Relaxed structures: Pm-3n V3Sb(110) on Fm-3m Al(110)

1 cell of V3Sb(110) on 3 of Al(110), with [001] along [1-1-2]; the film is strained by −0.5% and −0.5% in the plane and +0.5% along its normal. The learned potential PET-MAD placed the film on the substrate, for up to three pairs of terminations. DFT then relaxed up to 6 Å on each side of the interface, with the rest of the substrate held and the rest of the film rigid, and the same atoms of each slab alone.

The interface (27 Al, 8 Sb and 24 V atoms), relaxed in r2SCAN+rVV10:
59
Lattice="2.8127 3.9777 0 -5.6254 3.9777 0 0 0 38.4" pbc="T T F"
Al 0 0.001 6.535
Al -2.813 3.978 6.535
Al 0 3.978 6.535
Al -1.407 1.988 7.855
Al 1.405 1.988 7.855
Al -1.407 5.965 7.855
Al -5.624 3.976 9.327
Al -2.812 3.976 9.327
Al 0.001 3.976 9.327
Al -1.405 1.987 10.697
Al -4.218 5.965 10.697
Al -1.405 5.965 10.697
Al 0 0 12.137
Al -2.813 3.978 12.137
Al 0 3.978 12.137
Al -1.418 1.994 13.539
Al -1.42 5.967 13.53
Al 1.391 1.994 13.555
Al 0.002 3.98 14.941
Al 2.792 3.972 14.91
Al -2.862 3.995 14.961
Al -1.48 2.053 16.318
Al -1.441 5.91 16.287
Al 1.323 1.993 16.441
Al -2.798 7.873 17.574
Al 0.124 4.021 17.832
Al -2.859 4.082 17.939
V -1.175 2.068 18.926
V -1.254 5.949 18.908
V -3.931 6.227 19.634
V -5.152 4.155 19.986
V -2.504 3.583 20.525
V 0.315 4.645 20.512
Sb -0.376 2.179 21.52
Sb -1.8 6.043 21.536
V 1.742 3.646 22.368
V -3.902 4.591 22.366
V -2.482 2.133 23.234
V -1.069 4.121 23.247
V 0.338 1.634 24.086
V -2.489 6.63 24.087
Sb -3.182 4.128 24.975
Sb 1.037 4.13 24.975
V -1.068 2.634 25.851
V -1.075 5.624 25.853
V -5.292 4.131 26.716
V -3.887 6.12 26.715
V -2.475 3.63 27.579
V 0.328 4.631 27.578
Sb -0.369 2.141 28.426
Sb -1.778 6.12 28.427
V 1.774 3.61 29.354
V -3.922 4.652 29.351
V -2.48 2.143 30.131
V -1.077 4.131 30.129
V 0.293 1.672 31.01
V -2.445 6.59 31.013
Sb -3.173 4.122 31.935
Sb 1.022 4.139 31.935

The strained slab of Pm-3n V3Sb(110) alone (8 Sb and 24 V atoms), relaxed in r2SCAN+rVV10:
32
Lattice="2.8127 3.9777 0 -5.6254 3.9777 0 0 0 25.92" pbc="T T F"
V -0.994 2.586 6.478
V -1.183 5.702 6.478
V -5.307 4.147 7.319
V -3.899 6.135 7.317
V -2.468 3.632 7.808
V 0.294 4.661 7.807
Sb -0.417 2.182 9.014
Sb -1.757 6.112 9.014
V 1.742 3.638 9.845
V -3.915 4.655 9.845
V -2.493 2.158 10.732
V -1.087 4.147 10.732
V 0.346 1.643 11.552
V -2.52 6.651 11.551
Sb -3.196 4.146 12.445
Sb 1.022 4.147 12.444
V -1.082 2.652 13.321
V -1.09 5.642 13.323
V -5.306 4.148 14.186
V -3.901 6.138 14.185
V -2.49 3.648 15.049
V 0.314 4.649 15.047
Sb -0.384 2.159 15.896
Sb -1.793 6.138 15.897
V 1.759 3.628 16.824
V -3.936 4.67 16.821
V -2.494 2.161 17.601
V -1.092 4.149 17.599
V 0.278 1.69 18.48
V -2.459 6.608 18.483
Sb -3.187 4.14 19.405
Sb 1.008 4.157 19.405
